Relaxed structures from a DFT study of a single Ru adatom at an A step (with a square microfacet), with Ge in every third site of its edge, of Ru(0001)

They can include metastable forms and reference structures, such as a clean host or a free molecule. Learned potentials proposed many of the starting structures, and made any amorphous part.

A clean slab (GeRu107, net moment 2.4 μB), relaxed in r2SCAN+rVV10 with the first 54 atoms held:
108
Lattice="8.0898 0 0 0 19.1606 0 0 0 24.5" pbc="T T F"
Ru 0 9.274 2
Ru 2.697 9.274 2
Ru 5.393 9.274 2
Ru 1.348 0.453 2.173
Ru 4.045 0.453 2.173
Ru 6.742 0.453 2.173
Ru 1.348 11.552 2.518
Ru 4.045 11.552 2.518
Ru 6.742 11.552 2.518
Ru 0 2.73 2.691
Ru 2.697 2.73 2.691
Ru 5.393 2.73 2.691
Ru 0 13.829 3.037
Ru 2.697 13.829 3.037
Ru 5.393 13.829 3.037
Ru 1.348 5.007 3.21
Ru 4.045 5.007 3.21
Ru 6.742 5.007 3.21
Ru 1.348 16.106 3.555
Ru 4.045 16.106 3.555
Ru 6.742 16.106 3.555
Ru 0 7.284 3.728
Ru 2.697 7.284 3.728
Ru 5.393 7.284 3.728
Ru 0 18.383 4.073
Ru 2.697 18.383 4.073
Ru 5.393 18.383 4.073
Ru 1.348 9.561 4.246
Ru 4.045 9.561 4.246
Ru 6.742 9.561 4.246
Ru 1.348 1.499 4.592
Ru 4.045 1.499 4.592
Ru 6.742 1.499 4.592
Ru 0 11.838 4.765
Ru 2.697 11.838 4.765
Ru 5.393 11.838 4.765
Ru 0 3.776 5.11
Ru 2.697 3.776 5.11
Ru 5.393 3.776 5.11
Ru 1.348 14.116 5.283
Ru 4.045 14.116 5.283
Ru 6.742 14.116 5.283
Ru 1.348 6.053 5.629
Ru 4.045 6.053 5.629
Ru 6.742 6.053 5.629
Ru 0 16.393 5.801
Ru 2.697 16.393 5.801
Ru 5.393 16.393 5.801
Ru 0 8.33 6.147
Ru 2.697 8.33 6.147
Ru 5.393 8.33 6.147
Ru 1.348 18.67 6.32
Ru 4.045 18.67 6.32
Ru 6.742 18.67 6.32
Ru 1.348 10.618 6.661
Ru 4.045 10.618 6.661
Ru 6.742 10.618 6.662
Ru 5.398 1.804 6.829
Ru 8.085 1.804 6.829
Ru 2.697 1.799 6.858
Ru 0 12.896 7.178
Ru 2.697 12.893 7.181
Ru 5.394 12.896 7.178
Ru 1.345 4.068 7.362
Ru 4.049 4.068 7.362
Ru 6.742 4.066 7.353
Ru 1.348 15.169 7.71
Ru 4.046 15.169 7.71
Ru 6.742 15.17 7.71
Ru 0.003 6.345 7.88
Ru 2.697 6.34 7.883
Ru 5.391 6.345 7.88
Ru 0 17.436 8.211
Ru 2.697 17.438 8.208
Ru 5.393 17.436 8.211
Ru 1.348 8.615 8.389
Ru 4.046 8.615 8.389
Ru 6.742 8.613 8.387
Ru 1.344 0.56 8.704
Ru 4.049 0.56 8.704
Ru 6.742 0.574 8.737
Ru 0.004 10.936 8.941
Ru 2.697 10.926 8.934
Ru 5.389 10.936 8.941
Ru 5.4 2.884 9.244
Ru 8.084 2.884 9.244
Ru 2.697 2.882 9.258
Ru 1.344 13.187 9.363
Ru 4.05 13.187 9.363
Ru 6.742 13.164 9.362
Ru 1.345 5.118 9.708
Ru 4.049 5.118 9.708
Ru 6.742 5.111 9.703
Ru 0.013 15.464 9.869
Ru 2.697 15.451 9.882
Ru 5.38 15.464 9.869
Ru 0.001 7.433 10.21
Ru 2.697 7.43 10.213
Ru 5.392 7.433 10.21
Ru 1.304 17.684 10.381
Ru 4.089 17.684 10.381
Ru 6.742 17.806 10.392
Ru 1.348 9.588 10.687
Ru 4.045 9.588 10.687
Ru 6.742 9.589 10.687
Ge 2.697 0.719 10.919
Ru 5.397 0.766 10.869
Ru 8.086 0.766 10.869

A clean slab (GeRu107), relaxed in PBEsol with the first 54 atoms held:
108
Lattice="8.0733 0 0 0 19.1215 0 0 0 24.45" pbc="T T F"
Ru 0 9.256 1.996
Ru 2.691 9.256 1.996
Ru 5.382 9.256 1.996
Ru 1.346 0.452 2.168
Ru 4.037 0.452 2.168
Ru 6.728 0.452 2.168
Ru 1.346 11.528 2.513
Ru 4.037 11.528 2.513
Ru 6.728 11.528 2.513
Ru 0 2.725 2.686
Ru 2.691 2.725 2.686
Ru 5.382 2.725 2.686
Ru 0 13.8 3.03
Ru 2.691 13.8 3.03
Ru 5.382 13.8 3.03
Ru 1.346 4.997 3.203
Ru 4.037 4.997 3.203
Ru 6.728 4.997 3.203
Ru 1.346 16.073 3.548
Ru 4.037 16.073 3.548
Ru 6.728 16.073 3.548
Ru 0 7.269 3.72
Ru 2.691 7.269 3.72
Ru 5.382 7.269 3.72
Ru 0 18.345 4.065
Ru 2.691 18.345 4.065
Ru 5.382 18.345 4.065
Ru 1.346 9.542 4.238
Ru 4.037 9.542 4.238
Ru 6.728 9.542 4.238
Ru 1.346 1.496 4.582
Ru 4.037 1.496 4.582
Ru 6.728 1.496 4.582
Ru 0 11.814 4.755
Ru 2.691 11.814 4.755
Ru 5.382 11.814 4.755
Ru 0 3.769 5.1
Ru 2.691 3.769 5.1
Ru 5.382 3.769 5.1
Ru 1.346 14.087 5.272
Ru 4.037 14.087 5.272
Ru 6.728 14.087 5.272
Ru 1.346 6.041 5.617
Ru 4.037 6.041 5.617
Ru 6.728 6.041 5.617
Ru 0 16.359 5.79
Ru 2.691 16.359 5.79
Ru 5.382 16.359 5.79
Ru 0 8.313 6.135
Ru 2.691 8.313 6.135
Ru 5.382 8.313 6.135
Ru 1.346 18.632 6.307
Ru 4.037 18.632 6.307
Ru 6.728 18.632 6.307
Ru 1.345 10.595 6.648
Ru 4.037 10.595 6.648
Ru 6.728 10.595 6.649
Ru 2.691 1.794 6.845
Ru 5.387 1.8 6.817
Ru 8.069 1.8 6.817
Ru 0 12.869 7.166
Ru 2.691 12.865 7.168
Ru 5.382 12.869 7.166
Ru 1.342 4.059 7.348
Ru 4.04 4.059 7.348
Ru 6.728 4.056 7.341
Ru 1.345 15.136 7.694
Ru 4.037 15.136 7.694
Ru 6.728 15.137 7.695
Ru 0.003 6.329 7.866
Ru 2.691 6.325 7.868
Ru 5.38 6.329 7.866
Ru 0.001 17.399 8.194
Ru 2.691 17.402 8.192
Ru 5.381 17.399 8.194
Ru 1.345 8.596 8.373
Ru 4.037 8.596 8.373
Ru 6.728 8.595 8.371
Ru 1.341 0.559 8.687
Ru 4.041 0.559 8.687
Ru 6.728 0.571 8.716
Ru 0.003 10.912 8.924
Ru 2.691 10.902 8.916
Ru 5.379 10.912 8.924
Ru 2.691 2.873 9.24
Ru 5.387 2.874 9.232
Ru 8.069 2.874 9.232
Ru 6.728 13.141 9.349
Ru 1.342 13.162 9.349
Ru 4.041 13.162 9.349
Ru 1.342 5.107 9.692
Ru 4.04 5.107 9.692
Ru 6.728 5.102 9.687
Ru 0.013 15.431 9.851
Ru 2.691 15.418 9.864
Ru 5.37 15.431 9.851
Ru 0.001 7.411 10.191
Ru 2.691 7.409 10.195
Ru 5.381 7.411 10.191
Ru 1.303 17.647 10.361
Ru 4.079 17.647 10.361
Ru 6.728 17.758 10.37
Ru 1.346 9.564 10.665
Ru 4.037 9.564 10.665
Ru 6.728 9.565 10.666
Ru 5.394 0.758 10.844
Ru 8.062 0.758 10.844
Ge 2.691 0.72 10.903

A clean slab (GeRu107), relaxed in RPBE with the first 54 atoms held:
108
Lattice="8.2032 0 0 0 19.4292 0 0 0 24.8435" pbc="T T F"
Ru 0 9.405 2.028
Ru 2.735 9.405 2.028
Ru 5.469 9.405 2.028
Ru 1.367 0.46 2.203
Ru 4.102 0.46 2.203
Ru 6.836 0.46 2.203
Ru 1.367 11.714 2.554
Ru 4.102 11.714 2.554
Ru 6.836 11.714 2.554
Ru 0 2.769 2.729
Ru 2.735 2.769 2.729
Ru 5.469 2.769 2.729
Ru 0 14.023 3.079
Ru 2.735 14.023 3.079
Ru 5.469 14.023 3.079
Ru 1.367 5.077 3.255
Ru 4.102 5.077 3.255
Ru 6.836 5.077 3.255
Ru 1.367 16.331 3.605
Ru 4.102 16.331 3.605
Ru 6.836 16.331 3.605
Ru 0 7.386 3.78
Ru 2.735 7.386 3.78
Ru 5.469 7.386 3.78
Ru 0 18.64 4.131
Ru 2.735 18.64 4.131
Ru 5.469 18.64 4.131
Ru 1.367 9.695 4.306
Ru 4.102 9.695 4.306
Ru 6.836 9.695 4.306
Ru 1.367 1.52 4.656
Ru 4.102 1.52 4.656
Ru 6.836 1.52 4.656
Ru 0 12.005 4.832
Ru 2.735 12.005 4.832
Ru 5.469 12.005 4.832
Ru 0 3.829 5.182
Ru 2.735 3.829 5.182
Ru 5.469 3.829 5.182
Ru 1.367 14.313 5.357
Ru 4.102 14.313 5.357
Ru 6.836 14.313 5.357
Ru 1.367 6.138 5.707
Ru 4.102 6.138 5.707
Ru 6.836 6.138 5.707
Ru 0 16.622 5.883
Ru 2.735 16.622 5.883
Ru 5.469 16.622 5.883
Ru 0 8.447 6.233
Ru 2.735 8.447 6.233
Ru 5.469 8.447 6.233
Ru 1.367 18.931 6.408
Ru 4.102 18.931 6.408
Ru 6.836 18.931 6.408
Ru 1.367 10.766 6.752
Ru 4.102 10.766 6.752
Ru 6.836 10.767 6.753
Ru 5.473 1.828 6.924
Ru 8.199 1.828 6.924
Ru 2.735 1.822 6.955
Ru 0 13.076 7.279
Ru 2.735 13.072 7.282
Ru 5.469 13.076 7.279
Ru 1.363 4.125 7.463
Ru 4.106 4.125 7.463
Ru 6.836 4.123 7.456
Ru 1.367 15.381 7.817
Ru 4.102 15.381 7.817
Ru 6.836 15.382 7.818
Ru 0.003 6.432 7.992
Ru 2.735 6.428 7.993
Ru 5.466 6.432 7.992
Ru 0.001 17.679 8.324
Ru 2.735 17.682 8.322
Ru 5.468 17.679 8.324
Ru 1.367 8.734 8.507
Ru 4.102 8.734 8.507
Ru 6.836 8.733 8.505
Ru 1.362 0.57 8.828
Ru 4.107 0.57 8.828
Ru 6.836 0.584 8.861
Ru 0.004 11.088 9.064
Ru 2.735 11.076 9.055
Ru 5.465 11.088 9.064
Ru 2.735 2.924 9.38
Ru 5.474 2.922 9.368
Ru 8.198 2.922 9.368
Ru 1.363 13.373 9.49
Ru 4.106 13.373 9.49
Ru 6.836 13.35 9.489
Ru 1.363 5.189 9.84
Ru 4.106 5.189 9.84
Ru 6.836 5.183 9.836
Ru 0.015 15.68 10.004
Ru 2.735 15.668 10.017
Ru 5.454 15.68 10.004
Ru 0.001 7.535 10.351
Ru 2.735 7.533 10.354
Ru 5.468 7.535 10.351
Ru 1.322 17.929 10.522
Ru 4.147 17.929 10.522
Ru 6.836 18.05 10.533
Ru 1.367 9.718 10.836
Ru 4.102 9.718 10.836
Ru 6.836 9.719 10.836
Ru 5.477 0.764 11.024
Ru 8.195 0.764 11.024
Ge 2.735 0.731 11.087
